Relaxed structures from a DFT study of interstitial H in a stack of amorphous Ta2O5 between TiN(001) electrodes with 5.2 more O per nm²

They can include metastable forms and reference structures, such as a clean host or a free molecule. Learned potentials proposed many of the starting structures, and made any amorphous part.

A periodic cell (HN65O112Ta40Ti65), relaxed in r2SCAN:
283
Lattice="10.79 0 0 0 10.79 0 -1.1909 1.031 29.9205" pbc="T T T"
Ti 9.656 1.362 0.05
Ti 4.662 4.621 0.005
Ti 10.453 7.915 0.04
Ti 7.976 9.634 0.002
Ti 7.14 2.927 0.11
Ti 0.611 3.801 0.117
Ti 6.362 7.155 0.109
Ti 1.345 10.447 0.132
N 2.623 4.222 0.232
N 7.571 0.884 0.31
N 0.978 1.739 0.299
N 5.068 2.539 0.273
N 9.235 3.355 0.311
N 6.781 5.019 0.298
N 0.103 5.893 0.26
N 4.235 6.746 0.266
N 8.415 7.523 0.254
N 1.807 8.397 0.292
N 5.95 9.227 0.288
N 10.075 10.031 0.299
N 3.424 0.106 0.393
Ti 5.513 0.492 0.4
N 5.514 0.492 2.341
N 9.668 1.319 2.335
N 7.164 2.971 2.315
N 0.537 3.815 2.3
Ti 2.616 4.22 2.332
N 4.679 4.644 2.303
Ti 6.769 5.059 2.333
N 8.832 5.462 2.326
Ti 0.109 5.888 2.324
N 2.188 6.298 2.311
Ti 4.245 6.706 2.316
N 6.34 7.119 2.3
Ti 8.421 7.529 2.34
N 10.49 7.951 2.302
Ti 1.798 8.362 2.336
N 3.854 8.79 2.334
N 8.003 9.611 2.323
Ti 10.077 10.025 2.349
N 1.35 10.445 2.314
Ti 3.391 0.083 2.399
Ti 7.634 0.898 2.394
Ti 0.96 1.743 2.362
N 3.02 2.159 2.384
Ti 5.053 2.606 2.379
Ti 9.245 3.405 2.356
Ti 5.925 9.159 2.38
Ti 5.521 0.487 4.43
N 2.608 4.228 4.439
N 0.108 5.882 4.437
N 4.266 6.71 4.447
Ti 6.345 7.124 4.439
N 1.771 8.371 4.439
Ti 1.353 10.441 4.448
N 7.59 0.904 4.491
Ti 9.653 1.326 4.474
N 0.943 1.734 4.463
Ti 3.027 2.155 4.529
N 5.099 2.568 4.482
Ti 7.169 2.985 4.472
N 9.243 3.397 4.47
Ti 0.525 3.822 4.453
Ti 4.682 4.642 4.456
N 6.754 5.053 4.478
Ti 8.826 5.464 4.458
Ti 2.184 6.296 4.475
N 8.41 7.538 4.458
Ti 10.478 7.945 4.469
Ti 3.852 8.781 4.485
N 5.929 9.197 4.47
Ti 8.002 9.615 4.466
N 10.069 10.035 4.461
N 3.434 10.861 4.485
Ti 0.071 5.876 6.542
Ti 1.767 8.388 6.53
N 5.52 0.491 6.599
Ti 7.598 0.902 6.594
N 9.651 1.326 6.636
Ti 0.913 1.708 6.562
N 3.028 2.145 6.637
Ti 5.141 2.58 6.594
N 7.176 2.988 6.649
Ti 9.219 3.41 6.595
N 0.526 3.81 6.587
Ti 2.623 4.231 6.551
N 4.692 4.632 6.619
Ti 6.761 5.071 6.62
N 8.816 5.474 6.598
N 2.186 6.295 6.596
Ti 4.305 6.683 6.555
N 6.336 7.122 6.607
Ti 8.374 7.525 6.591
N 10.473 7.96 6.591
N 3.851 8.775 6.587
Ti 5.941 9.203 6.58
N 8.001 9.621 6.619
Ti 10.063 10.052 6.563
N 1.354 10.446 6.592
Ti 3.44 10.857 6.57
N 0.967 1.719 8.611
Ti 3.018 2.137 8.633
N 9.263 3.434 8.628
N 2.609 4.211 8.583
N 0.093 5.887 8.609
N 4.26 6.68 8.646
N 8.386 7.535 8.641
N 1.75 8.36 8.57
N 5.914 9.199 8.591
N 3.433 10.866 8.643
N 7.597 0.91 8.706
N 5.115 2.553 8.683
N 6.744 5.084 8.73
Ti 2.185 6.283 8.732
Ti -0.27 7.971 8.709
Ti 3.819 8.737 8.704
N 10.066 10.062 8.657
Ti 0.524 3.842 8.771
Ti 9.694 1.319 8.941
Ti 7.212 3.006 8.91
Ti 8.002 9.624 8.939
Ti 1.337 10.45 8.924
Ti 5.526 0.473 8.966
Ti 4.624 4.598 9.008
Ti 6.285 7.14 9.015
Ti 8.842 5.544 9.111
O 3.633 8.807 10.531
O 0.635 3.751 10.57
O 2.16 6.155 10.645
O -0.306 7.997 10.565
O 7.521 3.163 10.728
O 7.771 9.518 10.736
O 1.602 10.456 10.688
O 5.257 11.005 10.707
O 10 1.497 10.779
O 4.269 4.3 10.786
O 6.156 7.459 10.79
O 8.989 5.836 10.893
O 3.215 1.721 11.167
Ta 3.446 10.443 11.383
Ta 0.181 2.57 11.987
Ta 9.837 7.23 12.074
Ta 6.676 8.779 12.145
Ta 3.919 3.092 12.28
Ta 2.167 5.695 12.384
O 5.74 2.773 12.494
Ta 7.54 3.478 12.579
O 9.556 3.488 12.712
O 1.983 3.714 12.67
O 4.763 9.505 12.665
O 0.356 6.046 12.844
O 8.149 7.777 12.83
O 2.888 7.266 13.049
O -0.1 8.754 12.982
O 0.796 1.131 13.106
O 6.959 5.143 13.213
O 2.561 10.037 13.17
O 7.046 10.39 13.196
O 4.088 5.001 13.326
O 5.622 7.571 13.627
Ta 0.635 10.166 13.924
O 3.803 2.052 14.033
O 7.753 2.248 14.01
Ta 3.775 8.597 14.111
O 9.517 10.755 14.125
Ta 5.544 5.775 14.424
Ta 7.829 11.258 14.646
O 1.699 8.543 14.936
O 5.631 3.983 15.366
O 4.185 6.902 15.457
O 4.243 9.773 15.549
O 6.004 1.056 15.717
Ta 4.565 2.45 15.65
O 7.03 6.326 15.813
O 9.724 7.945 15.785
O 7.23 9.689 15.783
O 0.545 10.553 15.826
O 3.096 3.549 16.192
O 0.992 5.825 16.19
Ta 0.829 7.657 16.442
O 8.871 1.103 16.493
O 0.555 2.763 16.549
Ta 7.968 8.06 16.49
Ta 0.004 1.11 17.041
Ta 5.384 10.323 17.029
O 5.736 8.402 17.224
O 4.134 1.316 17.311
Ta 1.771 4.333 17.284
O 2.527 8.034 17.328
O 7.595 3.315 17.484
O 5.276 5.451 17.53
Ta 4.139 7.038 17.522
Ta 7.084 5.139 17.67
O 8.398 6.542 17.851
O 2.876 5.608 18.031
O 8.525 8.981 18.006
O 0.115 7.774 18.247
O 6.737 11.167 18.217
O 1.498 11.251 18.159
Ta 8.062 1.669 18.331
O 2.487 2.947 18.739
O 0.454 4.398 18.75
O 4.129 10.116 18.655
O 9.882 1.277 18.752
Ta 2.991 1.025 19.059
O 4.577 7.552 19.268
Ta 9.348 7.743 19.364
O 6.993 5.132 19.503
O 7.936 2.389 20.1
O 7.405 7.94 20.162
O 4.759 1.455 20.321
H 5.028 2.382 20.25
Ta 1.193 3.615 20.288
Ta 3.712 8.85 20.349
O 9.206 6.244 20.447
O 2.593 10.447 20.619
O 1.84 1.808 20.717
O 9.689 9.025 20.785
O 2.406 4.807 20.944
O -0.466 3.426 21.214
Ta 7.219 6.267 21.158
O 2.758 7.522 21.163
O 7.09 10.58 21.176
O 5.336 5.992 21.401
O 4.844 9.367 21.692
Ta 8.521 3.054 21.821
Ta 8.141 9.19 21.86
Ta 5.684 0.763 22.143
O 7.897 4.731 22.213
Ta 3.561 5.903 22.184
O 6.721 2.213 22.423
Ta 2.044 11.521 22.433
O 7.512 7.554 22.63
O 3.987 1.406 22.883
O 0.39 11.053 23.038
O 3.986 4.328 23.135
O 1.817 5.955 23.215
O 9.176 2.166 23.337
O 1.817 2.429 23.295
O 8.799 10.091 23.34
O 4.214 7.292 23.41
O 2.805 9.962 23.455
O 5.829 10.397 23.69
Ta 4.388 9.109 23.858
Ta 3.328 2.953 24.381
Ta 9.694 11.478 24.443
Ta 1.351 5.916 24.965
O 0.444 7.63 25.01
O 5.148 3.062 25.279
O 2.414 4.237 25.331
O -0.271 5.044 25.453
O 0.31 1.35 25.554
O 3.012 1.454 25.666
O 4.479 8.752 25.68
O 8.355 1.232 25.771
O 7.86 4.261 25.875
O 9.563 9.992 25.881
O 5.483 5.932 25.993
O 2.629 6.825 26.036
O 1.324 9.826 26.324
Ta 6.081 4.185 26.378
O 9.216 7.208 26.431
Ta -0.075 8.563 26.558
Ta 9.15 5.421 26.753
Ta 4.3 7.143 26.811
Ta 1.689 11.658 26.851
Ta 8.801 11.193 27.443
O 1.903 2.516 28.039
O 5.839 3.735 28.137
O 7.629 5.99 28.066
O 0.797 7.621 28.055
O 7.084 10.707 28.115
O -0.058 11.47 28.135
O 8.552 2.195 28.202
O -0.629 4.831 28.192
O 3.68 5.852 28.16
O 5.066 8.14 28.208
O 9.377 9.255 28.164
O 2.735 10.549 28.195
Ti 1.855 3.067 29.72
Ti 7.615 6.391 29.784
Ti 1.012 7.41 29.83
Ti 2.689 9.928 29.847

A periodic cell (HN65O112Ta40Ti65), relaxed in r2SCAN:
283
Lattice="10.79 0 0 0 10.79 0 -1.1909 1.031 29.9205" pbc="T T T"
Ti 10.463 7.893 0.022
Ti 9.675 1.346 0.06
Ti 0.617 3.787 0.126
Ti 6.383 7.147 0.122
Ti 1.363 10.432 0.137
Ti 7.153 2.9 0.173
N 2.641 4.209 0.227
N 0.1 5.869 0.237
N 8.433 7.502 0.235
N 7.589 0.853 0.325
N 0.989 1.72 0.308
N 5.079 2.522 0.288
N 9.252 3.349 0.312
N 6.803 5.008 0.292
N 4.251 6.72 0.267
N 1.821 8.379 0.293
N 5.973 9.213 0.298
N 10.091 10.014 0.296
N 3.437 0.087 0.403
Ti 5.526 0.466 0.403
N 5.524 0.472 2.342
N 9.68 1.3 2.335
N 7.175 2.952 2.33
N 0.55 3.798 2.297
Ti 2.632 4.205 2.323
N 4.692 4.625 2.312
Ti 6.779 5.048 2.338
N 8.843 5.444 2.32
Ti 0.114 5.87 2.316
N 2.198 6.278 2.304
Ti 4.257 6.677 2.316
N 6.353 7.1 2.298
Ti 8.438 7.509 2.331
N 10.502 7.93 2.29
Ti 1.804 8.34 2.331
N 3.865 8.769 2.33
N 8.017 9.589 2.325
Ti 10.086 10.002 2.345
N 1.361 10.425 2.313
Ti 7.648 0.866 2.4
Ti 0.972 1.724 2.362
N 3.03 2.141 2.378
Ti 5.058 2.596 2.381
Ti 9.26 3.393 2.363
Ti 5.945 9.138 2.38
Ti 3.403 10.854 2.401
Ti 5.528 0.463 4.432
Ti 0.533 3.803 4.445
N 2.616 4.208 4.436
N 0.117 5.862 4.43
N 4.274 6.689 4.443
Ti 6.351 7.107 4.435
N 1.778 8.349 4.435
Ti 1.361 10.419 4.446
N 7.599 0.881 4.492
Ti 9.662 1.306 4.471
N 0.951 1.714 4.462
Ti 3.034 2.135 4.524
N 5.106 2.547 4.48
Ti 7.178 2.962 4.465
N 9.252 3.377 4.469
Ti 4.689 4.623 4.467
N 6.762 5.033 4.475
Ti 8.835 5.443 4.454
Ti 2.192 6.277 4.47
N 8.419 7.518 4.452
Ti 10.488 7.924 4.462
Ti 3.857 8.759 4.48
N 5.937 9.177 4.468
Ti 8.013 9.595 4.466
N 10.078 10.013 4.458
N 3.441 10.841 4.485
Ti 2.622 4.204 6.549
Ti 0.077 5.856 6.536
Ti 4.306 6.663 6.547
Ti 1.77 8.366 6.526
N 5.525 0.468 6.596
Ti 7.601 0.88 6.587
N 9.657 1.304 6.631
Ti 0.924 1.688 6.56
N 3.032 2.123 6.64
Ti 5.141 2.552 6.591
N 7.18 2.965 6.643
Ti 9.227 3.387 6.588
N 0.53 3.789 6.579
N 4.696 4.61 6.626
Ti 6.769 5.049 6.609
N 8.822 5.453 6.592
N 2.19 6.273 6.592
N 6.341 7.101 6.602
Ti 8.381 7.505 6.585
N 10.478 7.939 6.585
N 3.854 8.754 6.582
Ti 5.946 9.183 6.575
N 8.006 9.599 6.615
Ti 10.066 10.029 6.558
N 1.358 10.424 6.59
Ti 3.443 10.839 6.569
N 0.968 1.7 8.607
N 9.26 3.411 8.617
N 2.604 4.188 8.578
N 0.095 5.866 8.6
N 4.261 6.663 8.637
N 8.388 7.514 8.63
N 1.751 8.335 8.566
N 5.915 9.178 8.583
N 3.433 10.843 8.639
N 7.599 0.886 8.699
Ti 3.019 2.113 8.657
N 5.123 2.522 8.668
N 6.749 5.062 8.716
Ti 2.187 6.259 8.732
Ti -0.267 7.946 8.709
Ti 3.819 8.714 8.699
N 10.067 10.037 8.651
Ti 0.526 3.821 8.765
Ti 9.691 1.299 8.93
Ti 7.212 2.976 8.899
Ti 4.641 4.585 8.946
Ti 8.005 9.601 8.933
Ti 1.331 10.429 8.905
Ti 5.528 0.45 8.96
Ti 6.284 7.12 8.993
Ti 8.833 5.519 9.093
O 3.619 8.8 10.526
O 0.595 3.746 10.56
O 2.169 6.122 10.648
O -0.315 7.954 10.56
O 7.504 3.127 10.719
O 4.301 4.272 10.729
O 7.764 9.486 10.725
O 1.581 10.442 10.673
O 5.245 10.99 10.7
O 9.986 1.477 10.764
O 6.134 7.44 10.77
O 8.95 5.811 10.876
O 3.195 1.731 11.072
Ta 3.42 10.442 11.362
Ta 0.158 2.552 11.979
Ta 9.794 7.202 12.066
Ta 6.639 8.753 12.121
Ta 3.905 3.103 12.211
Ta 2.12 5.668 12.389
O 5.713 2.755 12.489
Ta 7.514 3.458 12.565
O 1.95 3.68 12.634
O 9.528 3.464 12.701
O 4.73 9.509 12.654
O 0.293 6 12.828
O 8.1 7.753 12.821
O -0.149 8.721 12.972
O 0.762 1.105 13.086
O 2.772 7.259 13.079
O 2.512 9.999 13.142
O 6.925 5.127 13.185
O 7.006 10.388 13.151
O 4.029 4.996 13.255
O 5.552 7.553 13.584
O 3.732 1.994 13.936
Ta 0.589 10.138 13.908
O 7.73 2.244 14.007
Ta 3.738 8.571 14.066
O 9.465 10.725 14.102
Ta 5.528 5.745 14.412
Ta 7.776 11.242 14.603
O 1.593 8.568 14.979
O 5.511 3.964 15.303
O 4.134 6.862 15.416
O 4.163 9.733 15.521
Ta 4.438 2.414 15.564
O 5.933 1.067 15.657
O 6.968 6.328 15.763
O 9.619 8.006 15.826
O 7.134 9.718 15.769
O 0.489 10.614 15.793
O 2.968 3.52 16.09
O 0.851 5.897 16.262
O 8.819 1.071 16.477
O 0.418 2.809 16.494
Ta 0.726 7.738 16.52
Ta 7.855 8.072 16.506
Ta -0.051 1.139 17.015
Ta 5.324 10.325 16.951
O 3.974 1.213 17.146
Ta 1.662 4.338 17.214
O 5.668 8.387 17.165
O 7.626 3.338 17.443
O 2.477 8.009 17.362
O 5.279 5.415 17.537
Ta 4.088 6.99 17.456
Ta 7.082 5.148 17.73
O 2.865 5.545 17.933
O 8.281 6.621 17.88
O 8.343 9.053 18.026
O 1.43 11.216 18.123
O 6.653 11.229 18.169
Ta 8.017 1.678 18.262
O -0.01 8.011 18.293
O 2.347 2.886 18.602
O 9.829 1.332 18.733
O 4.2 10.155 18.683
O 0.469 4.469 18.761
Ta 2.949 0.939 18.987
O 4.548 7.457 19.203
H 4.711 3.031 19.446
O 7.023 5.021 19.547
Ta 9.21 7.981 19.457
O 4.781 2.09 19.657
O 7.761 2.284 20.123
Ta 1.265 3.547 20.207
O 7.232 7.946 20.265
Ta 3.67 8.681 20.333
O 9.174 6.361 20.392
O 2.565 10.311 20.527
O 2.018 1.773 20.677
O 9.396 9.146 20.901
O 2.52 4.643 20.955
O -0.409 3.259 21.087
O 6.925 10.611 21.085
Ta 5.927 1.379 21.193
Ta 7.298 6.264 21.168
O 2.743 7.337 21.17
O 5.39 5.863 21.441
O 4.879 8.927 21.621
Ta 8.606 3.042 21.835
O 4.402 0.942 22.043
O 8.138 4.744 22.2
Ta 3.634 5.786 22.196
Ta 7.8 9.231 22.163
O 6.777 2.404 22.445
Ta 2.252 11.382 22.365
O 7.683 7.394 22.697
O 0.548 11.131 22.995
O 1.828 5.847 23.209
O 4.05 4.285 23.278
O 8.895 10.188 23.314
O 2.468 2.158 23.372
O 9.301 2.232 23.364
O 3.055 9.985 23.409
O 4.213 7.146 23.485
O 6.361 9.577 23.535
Ta 4.62 8.954 23.721
Ta -0.948 11.502 24.407
Ta 3.462 3.097 24.71
Ta 1.355 5.988 24.939
O 0.424 7.665 24.974
O -0.242 5.05 25.401
O 0.484 1.344 25.52
O 5.22 3.312 25.523
O 2.351 4.28 25.494
O 4.572 8.8 25.611
O 8.518 1.29 25.758
O 3.202 1.494 25.858
O 7.92 4.258 25.882
O 9.643 10.018 25.857
O 5.57 6.124 26.015
O 2.639 6.881 26.02
O 1.394 9.806 26.343
O 9.273 7.194 26.511
Ta 6.222 4.44 26.596
Ta -0.034 8.586 26.569
Ta 9.237 5.393 26.733
Ta 4.313 7.284 26.763
Ta 1.775 11.645 26.891
Ta 8.857 11.219 27.421
O 7.542 5.845 27.981
O 1.915 2.51 28.073
O 3.745 5.855 28.122
O 0.833 7.616 28.06
O 9.416 9.266 28.146
O 7.128 10.719 28.089
O -0.015 11.472 28.124
O 8.582 2.198 28.213
O 5.885 3.707 28.242
O -0.592 4.801 28.194
O 5.043 8.201 28.22
O 2.777 10.515 28.226
Ti 7.611 6.337 29.735
Ti 1.869 3.061 29.751
Ti 1.031 7.385 29.829
Ti 3.504 5.65 29.854
Ti 2.703 9.896 29.881
Ti 6.807 10.66 29.886

A periodic cell (N65O112Ta40Ti65), relaxed in HSE06:
282
Lattice="10.79 0 0 0 10.79 0 -1.1909 1.031 29.9205" pbc="T T T"
Ti 7.979 9.657 0.035
Ti 9.659 1.378 0.073
Ti 7.122 2.907 0.135
Ti 0.642 3.818 0.128
Ti 6.372 7.178 0.123
Ti 10.446 7.918 0.065
Ti 1.337 10.433 0.143
N 2.623 4.231 0.249
N 7.575 0.89 0.329
N 0.979 1.748 0.324
N 5.082 2.538 0.294
N 9.239 3.36 0.337
N 6.786 5.027 0.318
N 0.108 5.9 0.283
N 4.241 6.746 0.287
N 8.417 7.529 0.274
N 1.808 8.411 0.315
N 5.956 9.237 0.307
N 10.09 10.034 0.325
N 3.437 0.111 0.423
Ti 5.532 0.489 0.44
N 5.52 0.498 2.344
N 9.673 1.323 2.327
N 7.171 2.974 2.317
N 0.54 3.823 2.301
Ti 2.621 4.206 2.345
N 4.681 4.647 2.297
Ti 6.77 5.091 2.337
N 8.838 5.468 2.323
Ti 0.102 5.905 2.343
N 2.193 6.305 2.317
Ti 4.276 6.675 2.331
N 6.342 7.122 2.285
N 10.494 7.956 2.305
N 3.859 8.797 2.334
N 8.01 9.616 2.329
N 1.355 10.449 2.301
Ti 3.345 0.114 2.42
Ti 7.675 0.896 2.425
Ti 0.947 1.724 2.373
N 3.027 2.17 2.375
Ti 5.064 2.661 2.404
Ti 9.248 3.412 2.364
Ti 8.4 7.528 2.354
Ti 1.829 8.394 2.361
Ti 5.904 9.122 2.404
Ti 10.125 10.03 2.366
Ti 5.551 0.476 4.438
Ti 0.548 3.875 4.447
N 2.616 4.235 4.424
Ti 4.66 4.648 4.448
Ti 8.877 5.447 4.449
N 0.11 5.884 4.424
N 4.267 6.72 4.443
Ti 6.37 7.155 4.416
N 1.771 8.368 4.434
Ti 1.358 10.419 4.433
N 7.593 0.91 4.483
Ti 9.621 1.35 4.452
N 0.949 1.743 4.454
Ti 3.057 2.157 4.514
N 5.099 2.569 4.464
Ti 7.148 2.951 4.457
N 9.245 3.4 4.458
N 6.757 5.051 4.467
Ti 2.145 6.303 4.46
N 8.418 7.541 4.453
Ti 10.474 7.898 4.455
Ti 3.87 8.785 4.467
N 5.937 9.199 4.463
Ti 7.988 9.658 4.451
N 10.066 10.036 4.456
N 3.443 10.856 4.47
Ti 7.63 0.889 6.548
Ti 0.891 1.675 6.523
Ti 5.158 2.611 6.543
Ti 2.622 4.206 6.51
Ti 0.062 5.887 6.498
Ti 4.34 6.652 6.522
Ti 1.793 8.423 6.494
Ti 5.91 9.175 6.544
Ti 10.101 10.06 6.535
Ti 3.397 10.885 6.53
N 5.523 0.49 6.564
N 9.649 1.325 6.612
N 3.026 2.152 6.613
N 7.183 2.987 6.622
Ti 9.21 3.407 6.565
N 0.526 3.814 6.557
N 4.693 4.629 6.603
Ti 6.767 5.091 6.596
N 8.823 5.478 6.577
N 2.193 6.29 6.575
N 6.336 7.125 6.588
Ti 8.349 7.526 6.564
N 10.48 7.962 6.57
N 3.849 8.775 6.569
N 8 9.619 6.594
N 1.355 10.442 6.582
N 2.606 4.205 8.536
N 1.756 8.353 8.534
N 5.909 9.195 8.545
N 0.982 1.715 8.557
Ti 3.021 2.135 8.583
N 5.114 2.543 8.617
N 9.254 3.426 8.577
N 0.099 5.891 8.572
N 4.263 6.689 8.602
N 8.39 7.54 8.593
N 10.07 10.06 8.611
N 3.422 10.876 8.579
N 7.605 0.907 8.665
Ti 0.539 3.853 8.726
N 6.751 5.078 8.677
Ti 2.181 6.283 8.719
Ti -0.259 7.952 8.682
Ti 3.817 8.727 8.691
Ti 5.517 0.472 8.906
Ti 9.683 1.327 8.922
Ti 7.211 2.985 8.871
Ti 8.001 9.638 8.894
Ti 1.341 10.446 8.883
Ti 4.624 4.577 8.955
Ti 6.283 7.151 8.986
Ti 8.848 5.539 9.054
O 0.576 3.727 10.491
O -0.299 7.986 10.518
O 3.639 8.853 10.483
O 2.209 6.118 10.624
O 1.609 10.447 10.625
O 5.226 11.027 10.631
O 10.01 1.484 10.701
O 7.495 3.129 10.673
O 4.32 4.215 10.674
O 6.161 7.46 10.711
O 7.734 9.542 10.681
O 8.985 5.832 10.798
O 3.181 1.718 11.161
Ta 3.43 10.486 11.368
Ta 0.188 2.562 11.957
Ta 9.829 7.227 12.03
Ta 6.673 8.803 12.107
Ta 3.917 3.128 12.271
O 5.716 2.727 12.448
Ta 2.15 5.682 12.375
Ta 7.51 3.419 12.531
O 1.888 3.673 12.583
O 4.756 9.561 12.628
O 9.525 3.424 12.658
O 8.11 7.734 12.729
O 0.299 6.012 12.781
O 0.742 1.074 13.018
O -0.153 8.725 12.959
O 6.923 5.072 13.144
O 2.759 7.273 13.097
O 2.533 9.995 13.14
O 3.944 4.958 13.161
O 7.075 10.295 13.247
O 5.511 7.541 13.451
Ta 0.615 10.135 13.909
O 3.784 2.038 13.983
O 7.722 2.19 13.962
Ta 3.793 8.575 14.04
O 9.506 10.713 14.143
Ta 5.662 5.836 14.458
Ta 7.852 11.246 14.691
O 1.555 8.547 14.982
O 5.484 4.016 15.264
O 4.221 6.889 15.395
O 7.046 6.508 15.519
O 4.228 9.711 15.51
Ta 4.52 2.433 15.608
O 5.957 1.033 15.692
O 0.605 10.717 15.744
O 7.236 9.693 15.823
O 9.677 7.955 15.875
O 2.989 3.393 16.166
O 0.967 5.78 16.258
O 8.863 1.075 16.496
Ta 0.796 7.605 16.492
Ta 7.919 8.066 16.533
O 0.458 2.799 16.721
Ta 5.332 10.321 17.015
Ta 0.069 1.073 17.12
O 5.73 8.385 17.207
O 4.161 1.302 17.321
Ta 1.774 4.272 17.326
O 2.514 7.946 17.313
O 7.596 3.238 17.549
O 5.499 5.538 17.477
Ta 4.164 7.021 17.49
O 3.038 5.501 17.9
O 8.318 6.459 17.859
Ta 7.141 5.006 18.034
O 8.437 8.907 18.105
O 6.695 11.104 18.211
O 1.547 11.303 18.187
Ta 8.065 1.548 18.342
O 0.063 7.764 18.295
O 4.081 10.062 18.606
O 9.831 1.013 18.759
O 2.498 2.96 18.781
O 0.543 4.489 18.838
Ta 3.11 1.052 19.139
O 4.507 7.51 19.242
Ta 9.315 7.743 19.436
O 6.961 4.943 19.799
O 8.059 2.33 20.084
Ta 1.247 3.624 20.345
O 7.392 7.904 20.3
Ta 3.657 8.833 20.337
O 4.662 1.255 20.352
O 9.167 6.218 20.476
O 2.52 10.392 20.626
O 1.905 1.816 20.76
O 9.658 9.002 20.846
O 2.444 4.8 21.024
O -0.427 3.404 21.233
O 2.762 7.484 21.182
O 7.109 10.59 21.205
Ta 7.256 6.272 21.37
O 5.38 6.021 21.512
O 4.818 9.3 21.653
Ta 8.537 3.04 21.82
Ta 8.113 9.21 21.927
Ta 5.626 0.859 21.977
Ta 3.585 5.927 22.241
O 6.696 2.285 22.289
O 7.997 4.728 22.332
Ta 2.069 11.527 22.456
O 7.531 7.57 22.774
O 4.005 1.444 22.945
O 0.422 11.078 23.085
O 4 4.357 23.209
O 9.147 2.109 23.319
O 1.836 2.431 23.337
O 1.837 5.976 23.276
O 4.217 7.316 23.442
O 8.839 10.08 23.385
O 2.84 9.984 23.454
O 5.832 10.401 23.566
Ta 4.438 9.152 23.816
Ta 3.348 2.955 24.393
Ta 9.713 11.475 24.467
Ta 1.389 5.906 25.018
O 0.483 7.629 25.091
O 5.156 3.079 25.335
O 2.421 4.237 25.362
O -0.252 5.066 25.504
O 0.316 1.357 25.596
O 3.017 1.478 25.724
O 4.579 8.766 25.657
O 8.387 1.236 25.809
O 7.862 4.299 25.923
O 9.581 10.001 25.922
O 5.504 5.951 26.04
O 2.672 6.837 26.075
Ta 6.085 4.203 26.417
O 1.332 9.845 26.377
O 9.227 7.226 26.471
Ta -0.056 8.575 26.602
Ta 9.166 5.445 26.778
Ta 4.341 7.214 26.788
Ta 1.692 11.676 26.877
Ta 8.809 11.195 27.473
O 1.904 2.517 28.102
O 7.654 6.017 28.12
O 0.8 7.638 28.108
O 8.556 2.191 28.247
O 5.855 3.753 28.176
O -0.632 4.844 28.228
O 3.706 5.883 28.185
O 5.05 8.168 28.238
O 9.377 9.266 28.204
O 2.73 10.557 28.244
O 7.095 10.722 28.163
O -0.06 11.479 28.173
Ti 1.877 3.055 29.767
Ti 7.621 6.382 29.82
Ti 3.48 5.682 29.898
Ti 1.012 7.434 29.87
Ti 2.701 9.947 29.875
